Relaxed point defects in Ca3Ti2O7 (Cmc21)

Each is one defect in a periodic cell, named by the atoms that it adds and removes. Nearby atoms may have rearranged, and its site needn't be the most stable one. Unless it was free, the lattice is the bulk crystal's, which may come from another functional.

F in place of one O atom (Ca24FO55Ti16, charge +1), loosely relaxed in r2SCAN:
96
Lattice="0 0 10.9018 9.6924 2.7029 5.4509 0 10.8114 5.4509" pbc="T T T"
Ti 1.741 1.407 2.932
O 1.64 5.206 4.08
O 2.286 2.487 4.44
O 5.864 1.675 5.541
Ca 0.002 6.736 5.455
O 3.833 4.414 5.561
O 0.009 3.646 5.703
Ti 1.937 4.039 5.657
Ti 1.926 9.447 5.683
Ca 6.049 3.999 5.801
O 0.005 9.094 5.762
Ca 3.637 1.308 5.91
Ca 3.635 6.716 5.857
O 8.063 2.925 6.814
O 1.634 5.587 6.808
O 1.667 11.038 6.826
O 2.17 2.889 7.192
O 7.487 5.601 7.231
O 2.149 8.305 7.22
Ca 0 4.084 8.153
Ca 9.657 6.872 8.174
F 3.981 11.731 8.195
O 5.833 3.671 8.255
O 3.825 6.426 8.279
O 5.856 9.152 8.281
Ti 1.916 1.347 8.391
Ti 7.656 4.048 8.402
Ti 1.914 6.744 8.4
Ti 7.761 9.476 8.406
O 9.689 4.509 8.49
Ca 3.608 4.1 8.565
Ca 6.047 6.836 8.582
Ca 3.615 9.45 8.58
O 8.051 2.51 9.526
O 1.622 5.196 9.542
O 8.041 7.913 9.54
O 1.674 10.638 9.505
O 2.132 2.506 9.925
O 7.484 5.185 9.944
O 2.166 7.906 9.937
O 7.545 10.615 9.948
Ca -0.001 6.74 10.913
O 5.854 1.671 11.005
Ca 9.652 4.012 10.95
O 3.826 4.396 10.976
O 5.862 7.102 11.007
O 3.834 9.814 10.979
Ti 1.927 4.042 11.124
Ti 7.753 6.753 11.119
Ti 1.937 9.459 11.116
Ca 3.609 1.297 11.221
O 0.01 3.645 11.247
O 0.005 9.108 11.151
Ti 7.773 12.169 11.152
Ca 6.032 3.995 11.333
Ca 3.634 6.706 11.297
Ca 6.059 9.422 11.301
O 8.031 2.893 12.268
O 1.642 5.591 12.271
O 8.066 8.3 12.258
O 1.633 11.009 12.256
O 2.276 2.852 12.658
O 7.518 5.606 12.666
O 2.154 8.322 12.66
O 7.538 11.018 12.679
Ca 0.008 9.476 13.62
O 3.832 6.447 13.725
O 5.865 9.134 13.73
Ca 9.685 12.157 13.662
O 5.851 3.708 13.757
O 3.822 11.809 13.767
Ti 7.761 4.071 13.852
O 9.684 4.433 13.881
Ti 1.932 6.769 13.851
O 0.002 7.124 13.911
Ti 7.764 9.446 13.855
O 9.691 9.829 13.92
Ca 3.629 4.138 14.035
Ca 6.06 6.813 14.034
Ca 3.63 9.486 14.044
Ca 6.045 12.158 14.049
O 8.074 2.505 14.988
O 8.069 7.896 14.992
O 1.623 10.616 14.993
O 7.543 5.2 15.398
O 2.153 7.908 15.403
O 7.531 10.598 15.399
Ca 9.68 4.01 16.317
O 5.868 7.094 16.454
O 3.83 9.792 16.459
Ti 7.762 6.748 16.586
Ti 7.757 12.157 16.566
Ca 6.055 9.413 16.763
O 8.058 8.306 17.718
O 7.555 11.018 18.118
Ca 6.153 12.226 19.493

F in place of one O atom (Ca24FO55Ti16, charge +1), relaxed in HSE06:
96
Lattice="0 0 10.9018 9.6924 2.7029 5.4509 0 10.8114 5.4509" pbc="T T T"
Ti 1.735 1.406 2.935
O 0.004 1.794 3.033
O 1.647 5.211 4.082
O 2.275 2.486 4.433
O 5.876 1.673 5.54
Ca 0.003 6.739 5.468
O 3.821 4.409 5.561
O 0.007 3.653 5.699
Ti 1.937 4.042 5.665
Ti 1.926 9.446 5.687
Ca 6.05 3.996 5.802
O 0.005 9.101 5.757
Ca 3.634 1.304 5.902
Ca 3.634 6.71 5.858
O 8.055 2.918 6.814
O 1.64 5.582 6.813
O 1.674 11.03 6.826
O 2.173 2.888 7.189
O 7.49 5.6 7.222
O 2.15 8.304 7.214
Ca 0.001 4.081 8.163
Ca 9.658 6.87 8.184
F 3.987 11.728 8.196
O 5.842 3.678 8.259
O 3.818 6.437 8.282
O 5.865 9.149 8.279
Ti 1.918 1.346 8.399
Ti 7.651 4.049 8.404
Ti 1.917 6.747 8.406
Ti 7.758 9.474 8.411
O 0 7.12 8.463
Ca 3.61 4.112 8.566
Ca 6.05 6.835 8.579
Ca 3.613 9.445 8.583
O 8.043 2.518 9.526
O 1.63 5.204 9.541
O 8.034 7.916 9.539
O 1.676 10.644 9.503
O 2.134 2.51 9.917
O 7.486 5.189 9.935
O 2.163 7.91 9.933
O 7.549 10.617 9.939
O 5.863 1.669 11.001
Ca 9.649 4.015 10.97
O 3.816 4.392 10.978
O 5.87 7.099 11.005
O 3.823 9.806 10.982
Ti 1.926 4.045 11.126
Ti 7.749 6.755 11.124
O 0.003 9.114 11.148
Ti 1.935 9.462 11.125
Ca 3.606 1.293 11.216
O 0.008 3.654 11.241
Ti 7.772 12.168 11.157
Ca 6.035 3.994 11.333
Ca 3.631 6.703 11.298
Ca 6.063 9.42 11.299
O 8.023 2.888 12.269
O 1.651 5.585 12.269
O 8.059 8.293 12.261
O 1.642 11.007 12.258
O 2.268 2.849 12.65
O 7.521 5.603 12.659
O 2.151 8.319 12.657
O 7.539 11.016 12.67
Ca 0.009 9.476 13.631
O 3.822 6.449 13.726
O 5.876 9.134 13.729
Ca 9.683 12.152 13.671
O 5.861 3.713 13.757
O 3.816 11.816 13.762
Ti 7.762 4.07 13.857
O 9.685 4.428 13.879
Ti 1.932 6.765 13.855
O 0.003 7.115 13.906
Ti 7.765 9.446 13.86
Ca 3.622 4.135 14.034
Ca 6.06 6.815 14.031
Ca 3.63 9.489 14.042
Ca 6.052 12.162 14.046
O 8.067 2.513 14.991
O 8.059 7.901 14.989
O 1.633 10.622 14.996
O 7.544 5.203 15.39
O 2.152 7.91 15.393
O 7.533 10.604 15.391
Ca 9.679 4.015 16.327
Ca 9.691 9.446 16.373
O 5.876 7.091 16.451
O 3.818 9.786 16.458
Ti 7.758 6.75 16.588
Ti 7.756 12.16 16.572
Ca 6.058 9.41 16.759
O 8.049 8.299 17.718
O 7.557 11.013 18.11
Ca 6.167 12.231 19.493

F in place of one O atom (Ca24FO55Ti16, atomic moments summing to 0.9 μB), loosely relaxed in HSE06:
96
Lattice="0 0 10.9018 9.6924 2.7029 5.4509 0 10.8114 5.4509" pbc="T T T"
Ti 1.725 1.41 2.924
O 1.629 5.196 4.108
O 2.276 2.477 4.434
O 5.868 1.679 5.536
Ca 0.016 6.733 5.451
Ti 1.931 4.058 5.645
O 3.825 4.406 5.558
Ti 1.937 9.428 5.674
Ca 6.043 3.992 5.794
Ca 3.624 1.305 5.899
Ca 3.627 6.704 5.852
O 8.049 2.92 6.81
O 1.629 5.562 6.818
O 1.659 11.036 6.827
O 2.177 2.88 7.197
O 7.469 5.596 7.221
O 2.154 8.297 7.199
Ca 0.012 4.082 8.151
Ca 9.668 6.878 8.171
Ca 0.002 9.459 8.203
F 3.997 11.715 8.192
O 5.833 3.666 8.257
O 3.826 6.432 8.284
O 5.858 9.136 8.277
Ti 1.922 1.347 8.387
Ti 7.642 4.05 8.395
Ti 1.923 6.754 8.393
Ti 7.76 9.48 8.403
O 9.679 4.511 8.483
Ca 3.598 4.114 8.557
Ca 6.045 6.836 8.58
Ca 3.605 9.451 8.578
O 8.041 2.513 9.52
O 8.033 7.908 9.536
O 1.661 10.647 9.494
O 1.614 5.196 9.562
O 2.135 2.501 9.914
O 7.467 5.184 9.934
O 2.164 7.924 9.927
O 7.53 10.613 9.939
Ca -0.001 1.3 10.864
Ca 0.008 6.738 10.91
O 5.856 1.677 10.999
Ca 9.662 4.002 10.955
O 3.82 4.394 10.97
O 5.864 7.103 11.006
O 3.833 9.815 10.976
Ti 1.92 4.062 11.108
Ti 7.753 6.75 11.114
Ti 1.947 9.444 11.118
Ca 3.593 1.294 11.219
O 9.682 6.338 11.16
O 9.681 11.793 11.213
Ti 7.775 12.164 11.151
Ca 6.027 3.992 11.336
Ca 3.625 6.699 11.297
Ca 6.057 9.418 11.301
O 8.017 2.889 12.265
O 1.639 5.561 12.274
O 8.059 8.294 12.256
O 1.628 11.017 12.259
O 2.157 8.317 12.634
O 2.283 2.84 12.653
O 7.501 5.601 12.659
O 7.52 11.014 12.67
Ca 0.019 9.484 13.62
O 3.836 6.446 13.73
O 5.869 9.127 13.728
O 5.852 3.706 13.759
Ti 7.765 4.076 13.848
Ti 1.937 6.771 13.84
O 3.82 11.803 13.758
O 9.671 4.436 13.881
Ti 7.769 9.447 13.851
O 9.678 9.83 13.917
Ca 3.611 4.139 14.025
Ca 6.056 6.815 14.029
Ca 3.621 9.489 14.04
Ca 6.042 12.155 14.049
O 8.064 2.507 14.988
O 8.059 7.895 14.985
O 1.619 10.625 14.985
O 7.528 5.199 15.389
O 2.155 7.93 15.393
O 7.517 10.601 15.391
O 5.869 7.094 16.448
O 3.829 9.794 16.458
Ti 7.761 6.746 16.58
O 9.68 11.809 16.608
Ti 7.76 12.155 16.562
O 9.686 6.34 16.695
Ca 6.054 9.408 16.761
O 8.048 8.297 17.712
O 7.535 11.01 18.109
O 9.678 9.823 19.358
Ca 6.16 12.234 19.492

Nb in place of one Ti atom (Ca54NbO126Ti35, charge +1), relaxed in r2SCAN:
216
Lattice="9.6924 8.1086 5.4509 -9.6924 8.1086 5.4509 0 0 16.3528" pbc="T T T"
O 0.002 1.788 3.045
Ca -3.641 4.108 3.137
Ca 3.654 4.177 3.153
O -1.643 5.199 4.076
O 1.641 5.19 4.068
O -2.18 2.486 4.5
O 2.264 2.484 4.521
Ca -0.008 6.742 5.448
Ca -0.042 1.33 5.509
O -5.87 7.066 5.531
O -3.827 4.384 5.564
O 3.837 4.435 5.565
Ti -7.773 6.714 5.644
O 5.864 7.111 5.559
O 0.019 3.664 5.722
Ti -1.923 4.054 5.674
Ti 1.939 4.091 5.706
Ti 7.757 6.761 5.673
Ca -3.637 6.705 5.866
Ca 3.641 6.748 5.881
O -8.097 8.345 6.741
O -1.618 5.604 6.8
O 1.629 5.621 6.801
O 8.069 8.323 6.809
O -2.145 2.902 7.215
O 2.175 2.917 7.227
O -2.173 8.311 7.217
O 2.16 8.322 7.229
Ca -0.002 4.073 8.179
O -5.819 9.015 8.198
Ca -0.014 9.482 8.176
O -3.817 6.389 8.274
O 3.825 6.425 8.291
O 5.852 9.111 8.277
O -3.843 11.823 8.278
O 3.822 11.827 8.281
Ti -1.925 6.754 8.402
Ti 1.923 6.769 8.42
Nb -7.751 9.458 8.384
Ti 7.717 9.458 8.408
Ti -1.938 12.169 8.4
Ti 1.912 12.151 8.387
O 0.001 1.726 8.451
O -0.001 7.142 8.469
O -0.01 12.545 8.461
Ca -3.623 4.079 8.579
Ca 3.631 4.104 8.601
Ca -6.027 6.699 8.619
Ca 6.051 6.785 8.594
Ca -3.624 9.505 8.582
Ca 3.625 9.508 8.592
O -1.625 5.194 9.526
O 1.63 5.198 9.524
O -8.072 7.855 9.504
O 8.066 7.908 9.525
O -1.639 10.608 9.529
O 1.621 10.599 9.521
O -2.16 2.492 9.948
O -2.171 7.896 9.947
O -2.177 13.312 9.945
O 2.154 2.492 9.95
O 2.158 7.9 9.956
O 2.147 13.291 9.95
Ca -0.005 1.327 10.908
Ca -0.008 6.736 10.905
Ca -0.017 12.128 10.889
O -3.834 4.391 10.996
O 3.827 4.389 11.012
O -5.864 7.099 11
O 5.859 7.095 10.999
O -3.837 9.8 10.999
O 3.823 9.801 11.004
Ti -1.931 4.058 11.124
Ti 1.919 4.054 11.128
Ti 7.76 6.748 11.13
Ti -1.935 9.455 11.128
Ti 1.918 9.464 11.127
O -0.003 3.671 11.192
Ti -7.76 6.725 11.166
O -0.006 9.082 11.194
O -0.008 14.476 11.181
Ca -3.635 6.708 11.32
Ca 3.633 6.71 11.308
Ca 6.047 9.415 11.326
Ca -3.635 12.12 11.311
Ca 3.635 12.116 11.308
Ca -6.032 9.406 11.397
O -8.055 8.32 12.243
O 1.631 11.029 12.248
O -1.638 5.613 12.253
O 1.628 5.617 12.251
O 8.043 8.307 12.261
O -1.641 11.018 12.253
O -2.172 2.915 12.669
O 2.163 2.912 12.669
O -2.177 8.317 12.673
O 2.158 8.33 12.676
O -2.165 13.726 12.675
O 2.139 13.745 12.682
Ca -0.009 4.081 13.613
Ca -0.011 9.486 13.626
Ca -0.039 14.846 13.612
O -3.833 6.416 13.741
O 3.823 6.431 13.725
O 5.853 9.137 13.738
O -3.839 11.824 13.733
O 3.826 11.854 13.727
Ti 1.922 6.778 13.842
O -5.861 9.113 13.759
O -0.006 1.735 13.893
Ti -1.93 6.76 13.855
O -0.005 7.144 13.909
Ti -7.775 9.459 13.868
Ti 7.758 9.459 13.863
Ti -1.94 12.154 13.852
Ti 1.911 12.16 13.854
O -0.008 12.533 13.921
Ca -3.637 4.097 14.042
Ca 3.637 4.113 14.008
Ca 6.052 6.805 14.034
Ca 3.627 9.517 14.039
Ca -6.055 6.792 14.067
Ca -3.635 9.499 14.057
O -1.628 5.197 14.982
O 1.616 5.2 14.968
O -8.063 7.896 14.977
O 8.056 7.902 14.979
O -1.643 10.602 14.979
O 1.631 10.601 14.971
O -2.15 2.496 15.395
O 2.14 2.501 15.393
O -2.166 7.898 15.4
O 2.152 7.898 15.4
O -2.166 13.307 15.395
O 2.161 13.291 15.414
Ca -0.033 1.328 16.295
Ca -0.009 6.745 16.347
O 3.826 4.415 16.416
Ca -0.007 12.138 16.354
Ti 1.926 4.085 16.534
O -3.831 4.381 16.456
O -5.866 7.086 16.473
O 5.859 7.1 16.451
O -3.836 9.792 16.468
O 3.825 9.789 16.454
Ti -1.926 4.051 16.578
Ti -7.775 6.745 16.582
Ti 7.755 6.75 16.577
O -0.005 9.084 16.639
Ti -1.93 9.458 16.581
Ti 1.918 9.458 16.578
O 0.008 3.664 16.668
O 0.001 14.486 16.652
Ca -3.634 6.705 16.757
Ca 3.635 6.732 16.76
Ca -6.064 9.411 16.761
Ca 6.052 9.416 16.755
Ca -3.636 12.115 16.762
Ca 3.636 12.101 16.772
O -1.632 5.61 17.705
O 1.636 5.623 17.696
O -8.056 8.317 17.7
O 8.048 8.315 17.703
O -1.637 11.017 17.704
O 1.63 11.024 17.701
O -2.178 2.907 18.127
O 2.234 2.947 18.123
O -2.161 8.315 18.124
O 2.148 8.328 18.129
O -2.168 13.722 18.122
O 2.173 13.726 18.137
Ca -0.021 4.142 19.06
Ca -0.005 9.478 19.076
Ca -0.011 14.886 19.089
O -3.838 6.42 19.172
O 3.833 6.458 19.178
O -5.864 9.133 19.215
O 5.856 9.135 19.185
O -3.832 11.832 19.177
O 3.826 11.821 19.19
Ti -1.944 6.767 19.306
Ti 1.917 6.771 19.302
Ti -7.778 9.464 19.291
Ti 7.754 9.469 19.287
Ti 1.921 12.148 19.316
Ti -1.929 12.165 19.304
O -0.005 7.126 19.367
O 0 12.548 19.365
Ca -6.063 6.803 19.461
Ca 6.062 6.82 19.487
Ca -3.629 9.517 19.468
Ca 3.631 9.497 19.492
O -8.063 7.896 20.415
O 8.058 7.911 20.429
O -1.629 10.604 20.426
O 1.626 10.597 20.428
O -2.168 7.896 20.849
O -2.168 13.304 20.85
O 2.149 7.895 20.857
O 2.161 13.299 20.856
Ca -0.012 12.141 21.805
O -3.833 9.8 21.885
O 3.824 9.786 21.91
Ti -1.933 9.459 22.026
Ti 1.918 9.452 22.033
O -0.006 9.08 22.095
Ca -6.043 9.378 22.093
O -0.006 14.487 22.092
Ca 6.058 9.427 22.196
Ca -3.648 12.117 22.207
Ca 3.633 12.11 22.212
O -1.647 11.016 23.155
O 1.625 11.021 23.15
O -2.175 13.724 23.575
O 2.149 13.721 23.578
Ca -0.011 14.889 24.524

Nb in place of one Ti atom (Ca24NbO56Ti15, charge +1), loosely relaxed in HSE06:
96
Lattice="0 0 10.9018 9.6924 2.7029 5.4509 0 10.8114 5.4509" pbc="T T T"
Nb 1.932 1.353 2.935
O 0.005 1.772 3.039
O 1.647 5.191 4.069
O 2.252 2.481 4.512
O 5.87 1.686 5.56
O 3.829 4.419 5.562
O 0.018 3.673 5.731
Ti 1.938 4.081 5.708
Ti 1.911 9.419 5.65
Ca 6.064 4.011 5.841
Ca 3.658 1.298 5.941
Ca 3.644 6.726 5.864
O 8.059 2.906 6.815
O 1.645 5.613 6.801
O 1.608 11.045 6.756
O 2.176 2.913 7.22
O 7.522 5.604 7.218
O 2.139 8.335 7.233
Ca 9.661 6.837 8.164
O 3.859 11.742 8.21
O 5.865 3.713 8.274
O 3.819 6.456 8.278
O 5.879 9.104 8.275
Ti 1.913 1.352 8.405
Ti 7.718 4.051 8.408
Ti 1.921 6.775 8.41
Ti 7.75 9.466 8.403
O 0.003 7.121 8.47
Ca 3.629 4.126 8.563
Ca 6.065 6.8 8.583
Ca 3.663 9.425 8.611
O 8.057 2.51 9.528
O 1.633 5.196 9.523
O 8.047 7.911 9.539
O 1.637 10.568 9.503
O 2.134 2.496 9.944
O 7.514 5.19 9.946
O 7.521 10.611 9.937
O 2.161 7.887 9.959
Ca 9.675 9.43 10.904
O 5.873 1.678 10.979
Ca 9.643 4.038 10.977
O 3.817 4.399 10.966
O 5.876 7.093 11.004
O 3.819 9.795 11.007
Ti 1.921 4.075 11.088
Ti 7.761 6.753 11.124
Ti 7.756 12.166 11.131
Ca 3.651 1.263 11.189
O 0.01 3.673 11.207
O 0 9.095 11.198
Ti 1.929 9.439 11.162
O 9.688 11.781 11.181
Ca 6.041 3.996 11.309
Ca 3.644 6.704 11.313
Ca 6.065 9.408 11.309
O 1.644 5.617 12.25
O 1.654 11.022 12.241
O 8.024 2.893 12.265
O 8.054 8.299 12.26
O 2.215 2.939 12.677
O 7.529 5.604 12.663
O 2.152 8.326 12.681
O 7.54 11.014 12.669
Ca 9.678 6.778 13.631
Ca 9.652 12.142 13.625
O 5.86 3.723 13.74
O 3.822 6.457 13.727
O 5.875 9.132 13.727
Ti 7.745 4.06 13.849
Ti 1.914 6.746 13.849
O 3.824 11.825 13.778
O 9.69 4.419 13.883
O 0 7.12 13.914
Ti 7.76 9.45 13.855
Ca 3.65 4.172 14.05
Ca 6.066 6.815 14.024
Ca 3.639 9.494 14.034
Ca 6.068 12.196 14.031
O 8.044 2.507 14.988
O 8.052 7.904 14.986
O 1.637 10.602 14.97
O 7.54 5.2 15.389
O 2.141 7.888 15.406
O 7.538 10.603 15.391
Ca 9.653 4.033 16.312
O 5.878 7.088 16.446
Ca 9.677 9.447 16.365
O 3.81 9.76 16.439
Ti 7.758 6.754 16.584
Ti 7.76 12.155 16.576
Ca 6.059 9.409 16.758
O 8.054 8.304 17.71
O 7.524 11.012 18.115
Ca 9.674 12.176 19.096
Ca 6.07 12.211 19.474

Nb in place of one Ti atom (Ca24NbO56Ti15, atomic moments summing to 0.9 μB), loosely relaxed in HSE06:
96
Lattice="0 0 10.9018 9.6924 2.7029 5.4509 0 10.8114 5.4509" pbc="T T T"
Nb 1.932 1.349 2.929
O 1.64 5.173 4.077
O 2.263 2.484 4.519
Ca 0.003 6.722 5.441
O 5.87 1.7 5.557
O 3.833 4.419 5.568
Ti 1.919 9.424 5.643
O 0.002 3.656 5.736
Ti 1.936 4.095 5.696
Ca 6.057 4.014 5.846
Ca 3.656 1.293 5.945
Ca 3.641 6.724 5.86
O 8.064 2.911 6.807
O 1.634 5.611 6.789
O 1.601 11.036 6.756
O 2.175 2.927 7.225
O 7.505 5.608 7.218
O 2.157 8.335 7.224
Ca 0.002 4.085 8.167
Ca 9.687 6.856 8.157
O 3.862 11.734 8.205
O 5.869 3.702 8.27
O 3.83 6.43 8.255
O 5.871 9.095 8.274
Ti 1.9 1.344 8.372
Ti 7.725 4.052 8.407
Ti 1.941 6.787 8.417
Ti 7.751 9.469 8.405
O 9.689 4.5 8.482
Ca 3.63 4.116 8.564
Ca 6.055 6.797 8.592
Ca 3.655 9.431 8.629
O 8.065 2.506 9.522
O 1.625 5.181 9.513
O 8.043 7.904 9.535
O 1.607 10.597 9.501
O 7.504 5.187 9.945
O 2.186 7.857 9.927
O 7.507 10.609 9.937
O 2.132 2.5 9.958
Ca 0.007 6.731 10.905
O 5.868 1.688 10.976
Ca 9.665 4.026 10.962
O 3.824 4.41 10.96
O 5.872 7.094 11.005
O 3.852 9.805 11.023
Ti 1.928 4.071 11.073
Ti 7.764 6.75 11.125
Ti 1.938 9.441 11.133
Ti 7.761 12.165 11.127
Ca 3.645 1.261 11.18
O 9.678 11.769 11.182
Ca 6.036 3.995 11.313
Ca 3.636 6.711 11.333
Ca 6.067 9.407 11.316
O 1.64 5.602 12.249
O 8.028 2.899 12.259
O 8.058 8.299 12.256
O 1.636 11.052 12.296
O 2.232 2.945 12.665
O 7.514 5.605 12.664
O 2.169 8.279 12.714
O 7.534 11.018 12.668
Ca 0.014 9.474 13.628
Ca 9.666 12.14 13.609
O 5.857 3.712 13.738
O 5.874 9.124 13.725
Ti 7.746 4.062 13.848
O 3.839 6.434 13.753
Ti 1.931 6.781 13.834
O 3.83 11.846 13.791
O 9.673 4.443 13.902
Ti 7.767 9.455 13.856
O 9.688 9.825 13.918
Ca 6.064 6.814 14.034
Ca 3.632 9.516 14.016
Ca 6.067 12.191 14.041
Ca 3.64 4.166 14.056
O 8.05 2.502 14.979
O 8.053 7.902 14.98
O 1.628 10.606 14.986
O 7.525 5.196 15.392
O 2.142 7.882 15.413
O 7.523 10.6 15.392
Ca 9.674 4.036 16.305
O 5.875 7.1 16.444
O 3.817 9.763 16.427
Ti 7.761 6.753 16.586
Ti 7.773 12.149 16.578
O 9.688 6.374 16.664
O 9.666 11.778 16.653
Ca 6.051 9.413 16.764
O 8.052 8.309 17.704
O 7.505 11.013 18.118
O 9.677 9.817 19.371
Ca 6.059 12.21 19.482

Sc in place of one Ca atom (Ca23O56ScTi16, charge +1), loosely relaxed in r2SCAN:
96
Lattice="0 0 10.9018 9.6924 2.7029 5.4509 0 10.8114 5.4509" pbc="T T T"
Ti 1.86 1.372 2.95
O 0.003 1.716 3.015
O 1.653 5.22 4.09
O 2.199 2.486 4.483
O 5.858 1.689 5.495
O 3.826 4.374 5.567
O 0.002 3.667 5.712
Ti 1.916 4.037 5.693
Ti 1.869 9.436 5.664
Ca 6.056 4.014 5.804
O 0.026 9.084 5.766
Ca 3.634 1.328 5.878
Ca 3.633 6.677 5.86
O 1.672 11.074 6.745
O 8.054 2.908 6.804
O 1.628 5.608 6.806
O 7.523 5.611 7.226
O 2.212 8.323 7.198
O 2.157 2.915 7.251
O 3.856 11.825 8.093
O 5.844 3.683 8.24
Ca 9.691 6.796 8.176
O 3.83 6.414 8.282
O 5.875 9.138 8.291
Ti 1.946 1.327 8.423
Ti 7.694 4.054 8.384
Ti 1.937 6.76 8.4
Ti 7.776 9.467 8.408
O 0.024 1.751 8.497
Ca 3.639 9.532 8.547
Ca 3.639 4.103 8.581
Ca 6.052 6.829 8.57
O 1.642 5.164 9.516
O 8.062 7.903 9.528
O 1.651 10.597 9.491
O 7.969 2.501 9.56
O 7.491 5.187 9.94
O 2.15 7.891 9.946
O 7.56 10.602 9.958
O 2.343 2.357 10.057
Ca 9.657 4.037 10.915
Ca 0.025 6.697 10.884
Ca 9.687 9.419 10.899
O 3.839 4.44 10.992
O 5.864 7.112 10.999
O 3.826 9.814 10.968
O 5.625 1.638 11.086
Ti 1.965 4.035 11.132
Ti 7.743 6.745 11.114
Ti 1.973 9.471 11.123
Ti 7.716 12.168 11.119
O 0.027 3.664 11.178
Ca 6.039 3.958 11.322
Ca 3.639 6.72 11.307
Ca 6.054 9.425 11.294
Sc 3.633 1.205 11.47
O 8.057 8.318 12.25
O 1.605 11.015 12.224
O 8.018 2.889 12.27
O 1.646 5.599 12.264
O 2.189 2.918 12.682
O 7.549 5.617 12.668
O 2.154 8.328 12.651
O 7.51 11.036 12.677
Ca 9.678 6.79 13.61
O 3.819 11.77 13.647
Ca 9.642 12.186 13.647
O 3.836 6.431 13.721
O 5.863 9.114 13.716
O 5.869 3.762 13.766
Ti 1.935 6.753 13.845
Ti 7.755 9.458 13.831
Ti 7.776 4.069 13.857
O 0.022 7.154 13.935
O 9.687 9.854 13.916
Ca 3.637 4.103 14.048
Ca 6.06 6.794 14.036
Ca 3.637 9.477 14.052
Ca 6.008 12.159 14.089
O 1.614 10.569 14.941
O 8.073 2.505 14.989
O 8.061 7.924 14.99
O 7.544 5.218 15.398
O 2.244 7.938 15.398
O 7.467 10.63 15.394
Ca 9.678 4.028 16.353
O 5.863 7.107 16.468
O 3.846 10.03 16.455
Ti 7.769 6.766 16.576
O 9.652 11.784 16.592
Ti 7.821 12.123 16.571
Ca 6.047 9.433 16.781
O 8.083 8.312 17.717
O 7.531 11.01 18.111
Ca 9.69 12.188 19.058
Ca 6.061 12.243 19.401

Sc in place of one Ca atom (Ca23O56ScTi16, charge +1), loosely relaxed in HSE06:
96
Lattice="0 0 10.9018 9.6924 2.7029 5.4509 0 10.8114 5.4509" pbc="T T T"
Ca -0.001 4.09 2.73
Ti 1.856 1.369 2.956
O 0.007 1.708 3.014
O 1.658 5.226 4.089
O 2.195 2.482 4.475
O 5.866 1.684 5.497
O 3.819 4.371 5.563
O 0.009 3.671 5.707
Ti 1.922 4.041 5.7
Ti 1.865 9.441 5.666
Ca 6.056 4.009 5.812
O 0.026 9.093 5.762
Ca 3.633 1.329 5.884
Ca 3.63 6.673 5.857
O 1.677 11.074 6.741
O 8.048 2.903 6.808
O 1.637 5.604 6.802
O 2.153 2.913 7.245
O 7.528 5.606 7.217
O 2.205 8.324 7.191
O 3.849 11.826 8.081
O 5.853 3.694 8.246
O 3.82 6.42 8.277
O 5.881 9.139 8.286
Ti 1.951 1.322 8.429
Ti 7.689 4.054 8.391
Ti 1.939 6.757 8.406
Ti 7.771 9.461 8.412
O 0.025 1.742 8.489
Ca 3.634 9.528 8.546
Ca 3.636 4.105 8.586
Ca 6.057 6.828 8.567
O 1.648 5.168 9.517
O 8.058 7.907 9.527
O 1.66 10.605 9.488
O 7.962 2.507 9.563
O 7.499 5.192 9.935
O 2.151 7.893 9.938
O 7.559 10.607 9.948
O 2.342 2.355 10.052
Ca 9.655 4.037 10.932
Ca 0.024 6.698 10.894
Ca 9.684 9.422 10.912
O 3.825 4.436 10.997
O 5.88 7.109 10.998
O 3.819 9.812 10.968
O 5.624 1.64 11.094
Ti 1.966 4.036 11.137
Ti 7.745 6.748 11.12
Ti 1.978 9.473 11.128
Ti 7.712 12.172 11.126
O 0.026 3.67 11.173
Ca 6.034 3.954 11.318
Ca 3.642 6.714 11.305
Ca 6.063 9.419 11.295
Sc 3.631 1.195 11.455
O 1.611 11.008 12.222
O 8.009 2.882 12.27
O 1.654 5.595 12.263
O 8.053 8.312 12.256
O 2.153 8.328 12.644
O 2.197 2.908 12.671
O 7.552 5.613 12.66
O 7.508 11.036 12.67
Ca 9.681 6.787 13.623
O 3.808 11.772 13.639
O 3.825 6.438 13.72
O 5.873 9.12 13.717
Ca 9.642 12.181 13.658
O 5.877 3.762 13.768
Ti 1.936 6.751 13.849
Ti 7.755 9.457 13.837
Ti 7.773 4.068 13.863
O 0.02 7.146 13.93
O 9.688 9.846 13.913
Ca 3.633 4.112 14.045
Ca 6.062 6.8 14.032
Ca 3.638 9.485 14.052
Ca 6.002 12.169 14.104
O 1.619 10.571 14.934
O 8.062 2.513 14.991
O 8.054 7.928 14.99
O 7.541 5.219 15.391
O 2.239 7.943 15.392
O 7.473 10.636 15.387
Ca 9.678 4.032 16.358
O 5.874 7.108 16.464
O 3.833 10.022 16.457
Ti 7.769 6.767 16.58
O 9.649 11.789 16.596
Ti 7.828 12.121 16.575
Ca 6.054 9.442 16.773
O 8.075 8.306 17.714
O 7.535 11.01 18.106
Ca 9.688 12.187 19.076
Ca 6.068 12.246 19.402
